Relaxed structures: Li4IrO4

In Li4IrO4, every Ir atom was replaced by Ru, Rh or Pt. Each began in the structure of Li4IrO4, and the atoms and the lattice relaxed within its symmetry.

Li4IrO4 (I4/m), spin-polarized, not the ground state, relaxed in BEEF-vdW (VASP):
{"group": "I4/m", "cell": {"a": 7.397, "c": 3.561}, "sites": [["Ir", "2a", 0, 0, 0], ["Li", "8h", 0.1568, 0.6665, 0.5], ["O", "8h", 0.0803, 0.7497, 0]]}

Li4IrO4 (I4/m), spin-polarized, not the ground state, relaxed in HISS (our DFT code):
{"group": "I4/m", "cell": {"a": 7.311, "c": 3.506}, "sites": [["Ir", "2a", 0, 0, 0], ["Li", "8h", 0.1564, 0.6672, 0.5], ["O", "8h", 0.079, 0.7541, 0]]}

Li4RuO4 (I4/m), spin-polarized, relaxed in PBEsol (our DFT code):
{"group": "I4/m", "cell": {"a": 7.548, "c": 3.196}, "sites": [["Li", "8h", 0.1569, 0.331, 0], ["O", "8h", 0.0796, 0.76, 0], ["Ru", "2a", 0, 0, 0]]}

Li4RuO4 (I4/m), spin-polarized, relaxed in BEEF-vdW (VASP):
{"group": "I4/m", "cell": {"a": 7.593, "c": 3.287}, "sites": [["Li", "8h", 0.1584, 0.3332, 0], ["O", "8h", 0.0794, 0.7575, 0], ["Ru", "2a", 0, 0, 0]]}

Li4RuO4 (I4/m), spin-polarized, relaxed in HSE06 (our DFT code):
{"group": "I4/m", "cell": {"a": 7.555, "c": 3.191}, "sites": [["Li", "8h", 0.1577, 0.331, 0], ["O", "8h", 0.0785, 0.7615, 0], ["Ru", "2a", 0, 0, 0]]}

Li4RuO4 (I4/m), spin-polarized, relaxed in LDA (SIESTA):
{"group": "I4/m", "cell": {"a": 7.488, "c": 3.167}, "sites": [["Li", "8h", 0.1556, 0.3326, 0], ["O", "8h", 0.0804, 0.7591, 0], ["Ru", "2a", 0, 0, 0]]}

Li4RhO4 (I4/m), spin-polarized, relaxed in PBEsol (our DFT code) (doubtful: two programs disagree under PBEsol):
{"group": "I4/m", "cell": {"a": 7.206, "c": 3.563}, "sites": [["Li", "8h", 0.1532, 0.669, 0.5], ["O", "8h", 0.0811, 0.7486, 0], ["Rh", "2a", 0, 0, 0]]}

Li4RhO4 (I4/m), spin-polarized, relaxed in BEEF-vdW (VASP):
{"group": "I4/m", "cell": {"a": 7.406, "c": 3.518}, "sites": [["Li", "8h", 0.1588, 0.6649, 0.5], ["O", "8h", 0.0804, 0.751, 0], ["Rh", "2a", 0, 0, 0]]}

Li4RhO4 (I4/m), spin-polarized, relaxed in HSE06 (our DFT code):
{"group": "I4/m", "cell": {"a": 7.319, "c": 3.493}, "sites": [["Li", "8h", 0.1596, 0.6657, 0.5], ["O", "8h", 0.0796, 0.7543, 0], ["Rh", "2a", 0, 0, 0]]}

Li4PtO4 (I4/m), relaxed in LDA (VASP) (doubtful: it relaxed to a cell whose proportions differ from the given one's by over 8%):
{"group": "I4/m", "cell": {"a": 6.443, "c": 3.919}, "sites": [["Li", "8h", 0.1029, 0.6792, 0.5], ["O", "8h", 0.0973, 0.7181, 0], ["Pt", "2a", 0, 0, 0]]}

Li4PtO4 (I4/m), relaxed in BEEF-vdW (VASP) (doubtful: it relaxed to a cell whose proportions differ from the given one's by over 8%):
{"group": "I4/m", "cell": {"a": 7.302, "c": 3.609}, "sites": [["Li", "8h", 0.154, 0.6677, 0.5], ["O", "8h", 0.0843, 0.7444, 0], ["Pt", "2a", 0, 0, 0]]}

Li4PtO4 (I4/m), relaxed in HSE06 (our DFT code) (doubtful: it relaxed to a cell whose proportions differ from the given one's by over 8%):
{"group": "I4/m", "cell": {"a": 7.16, "c": 3.595}, "sites": [["Li", "8h", 0.1498, 0.6704, 0.5], ["O", "8h", 0.0831, 0.7463, 0], ["Pt", "2a", 0, 0, 0]]}

Li4PtO4 (I4/m), relaxed in HISS (our DFT code) (doubtful: it relaxed to a cell whose proportions differ from the given one's by over 8%):
{"group": "I4/m", "cell": {"a": 7.196, "c": 3.539}, "sites": [["Li", "8h", 0.1522, 0.6685, 0.5], ["O", "8h", 0.0819, 0.7498, 0], ["Pt", "2a", 0, 0, 0]]}
